Relaxed surfaces of Cu2Pd2H3 (Cmmm)

Miller indices refer to the conventional cell with roughly a = 5.6 Å, b = 7.7 Å, c = 2.8 Å. A slab's termination, or an adsorbate's site, needn't be the most stable one. Unless it was free, the lattice is the bulk crystal's, which may come from another functional.

A (110) slab (12 Cu, 18 H and 12 Pd atoms), relaxed in PBEsol:
42
Lattice="2.8045 0 0 0 9.4665 0 0 0 27.8295" pbc="T T F"
H 0 5.782 7.481
H 1.402 1.828 7.598
H 0 8.989 7.55
Cu 0 7.404 8.307
Pd 1.402 0.257 8.388
Cu 0 2.509 8.382
Pd 1.402 5.078 8.416
H 0 4.13 9.25
H 1.402 6.758 9.241
Pd 1.402 3.18 10.527
Cu 0 0.792 10.576
Pd 1.402 7.967 10.567
Cu 0 5.526 10.691
H 0 2.377 11.573
H 0 7.158 11.608
Cu 0 3.95 12.717
Cu 0 8.716 12.732
Pd 1.402 1.57 12.792
Pd 1.402 6.332 12.842
H 0 0.708 13.915
H 1.402 3.092 13.854
H 0 5.441 13.915
H 1.402 7.79 13.975
Pd 1.402 4.551 14.987
Pd 1.402 9.313 15.037
Cu 0 2.167 15.098
Cu 0 6.932 15.112
H 0 3.725 16.222
H 0 8.505 16.256
Cu 0 5.356 17.139
Cu 0 0.624 17.254
Pd 1.402 2.915 17.263
Pd 1.402 7.702 17.303
H 1.402 4.124 18.589
H 0 6.752 18.58
Pd 1.402 1.159 19.442
Pd 1.402 5.804 19.414
Cu 0 8.373 19.447
Cu 0 3.479 19.523
H 1.402 9.055 20.231
H 0 1.894 20.279
H 0 5.1 20.349

A (110) slab (6 Cu, 9 H and 6 Pd atoms), relaxed in PBEsol with the first 7 atoms held:
21
Lattice="2.8045 0 0 0 4.7332 0 0 0 26.7808" pbc="T T F"
H 0 2.367 11.656
Cu 0 3.963 12.705
Pd 1.402 1.584 12.82
H 0 0.708 13.915
H 1.402 3.075 13.915
Pd 1.402 4.565 15.01
Cu 0 2.186 15.124
H 0 0.929 7.349
Pd 1.402 0.152 8.277
Cu 0 2.409 8.29
H 0 3.975 9.052
H 1.402 1.632 9.453
Pd 1.402 3.129 10.512
Cu 0 0.736 10.624
H 0 3.748 16.26
Cu 0 0.613 17.19
Pd 1.402 2.97 17.299
H 0 2.118 18.655
Pd 1.402 1.181 19.369
Cu 0 3.687 19.488
H 1.402 4.389 20.267

A (021) slab (10 Cu, 15 H and 10 Pd atoms), relaxed in PBEsol with the first 14 atoms held:
35
Lattice="5.5017 0 0 -2.6477 4.8227 0 0 0 24.4823" pbc="T T F"
Cu -0.767 1.966 10.529
Pd 1.995 2.075 10.495
Cu 0.762 4.549 10.529
Pd -2 4.439 10.564
H 0.607 1.269 11.659
H -0.717 3.68 11.659
H 2.033 3.68 11.659
Pd 4.72 0.463 12.823
Cu 1.98 0.572 12.789
Cu 3.305 2.812 12.789
Pd 0.565 2.921 12.755
H -0.823 2.115 13.919
H -2.147 4.526 13.919
H 0.604 4.526 13.919
H -0.618 1.948 7.374
H 2.11 2.007 7.387
H 0.849 4.427 7.374
Cu 0.717 1.192 8.223
Pd 3.486 1.193 8.197
Cu 2.154 3.62 8.223
Pd -0.534 3.572 8.328
H 2.051 0.389 9.208
H 3.5 2.837 9.208
H 0.727 2.826 9.439
Pd 3.221 1.35 14.969
Cu 0.506 1.369 15.019
Cu 1.897 3.72 15.019
Pd -0.851 3.759 15.006
Cu -1.018 2.19 17.133
Pd 1.681 2.261 17.116
Pd -2.352 4.648 17.137
Cu 0.444 4.661 17.133
H 4.479 0.605 17.94
H 1.682 0.656 17.869
H 3.088 3.033 17.869
